Relaxed point defects in Sr4RuO6 (R-3c)

Each is one defect in a periodic cell, named by the atoms that it adds and removes. Nearby atoms may have rearranged, and its site needn't be the most stable one. Unless it was free, the lattice is the bulk crystal's, which may come from another functional.

One O vacancy (O47Ru8Sr32, net moment 2 μB), relaxed in r2SCAN:
87
Lattice="0 0 -11.7589 -9.791 5.6528 -3.9196 0 11.3056 3.9196" pbc="T T T"
O -8.125 5.887 -14.53
Sr -6.238 5.652 -12.751
O -3.88 4.165 -12.566
O -9.266 9.619 -12.508
O -8.756 12.587 -12.537
O -8.146 5.5 -10.998
Sr -3.134 5.931 -10.8
Sr -7.887 8.252 -10.764
Sr -8.003 14.37 -10.789
O -1.034 1.349 -10.606
O -5.537 6.942 -10.619
O -3.211 8.714 -10.611
O -5.917 9.818 -10.592
Ru -0.016 5.631 -9.789
O -4.229 4.393 -9.055
Sr -1.921 3.183 -8.954
O -8.76 9.974 -8.989
O -9.161 12.869 -9.005
Sr -0.003 0.015 -8.868
Sr -6.656 5.312 -8.817
Sr -4.873 8.469 -8.812
Sr -1.321 8.468 -8.813
Sr -6.676 11.574 -8.825
O -1.678 5.876 -8.661
O -8.84 7.018 -8.708
O -4.268 12.575 -8.653
O -6.58 14.375 -8.668
Ru -9.788 11.33 -7.833
O -5.963 7.151 -7.055
O -3.226 8.217 -7.032
O -5.53 10.035 -7.042
Sr -3.582 5.591 -6.861
Sr -0.026 5.617 -6.851
Sr -3.128 11.053 -6.856
Sr -4.935 14.123 -6.865
Sr -8.006 8.76 -6.844
Sr -8.456 14.159 -6.843
O -3.039 2.954 -6.656
O -5.898 4.169 -6.652
O -0.626 9.754 -6.664
O -8.121 11.543 -6.7
Ru -0.031 0.029 -5.878
Ru -4.908 8.471 -5.886
O -9.167 7.208 -5.089
O -3.852 12.767 -5.127
O -6.614 13.907 -5.125
O -1.675 5.443 -5.042
Sr -4.836 2.828 -4.926
Sr -6.671 5.892 -4.916
Sr -1.796 8.218 -4.912
Sr -9.777 11.344 -4.895
Sr -6.22 11.354 -4.912
Sr -1.346 2.862 -4.796
O -4.28 6.914 -4.734
O -6.577 8.724 -4.735
O -3.872 9.794 -4.73
O -9.158 15.328 -4.67
Ru -4.869 14.105 -3.93
O -3.206 2.613 -3.099
O -5.517 4.392 -3.128
O -1.082 10.092 -3.129
O -8.147 11.034 -3.075
Sr -4.917 8.477 -2.953
Sr -3.121 5.418 -2.922
Sr -8.473 8.482 -2.936
Sr -3.235 11.57 -2.923
Sr -7.965 13.862 -2.936
O -1.023 7.03 -2.759
O -0.638 4.123 -2.732
O -5.559 12.543 -2.724
Ru -4.895 2.837 -1.967
O -3.86 7.159 -1.169
O -6.566 8.268 -1.16
O -4.257 10.033 -1.15
O -8.771 15.621 -1.146
Sr -1.788 2.586 -0.979
Sr -1.776 8.753 -0.976
Sr -6.661 11.067 -0.98
O -1.699 11.583 -0.806
Ru -0.002 0.003 -0.009
Ru -4.881 8.488 -0.008
O -1.063 4.348 0.763
O -0.622 7.203 0.838
O -5.908 12.813 0.788
Sr -3.563 11.318 0.989
Sr -0.005 11.286 0.976
O -1.667 11.067 2.766
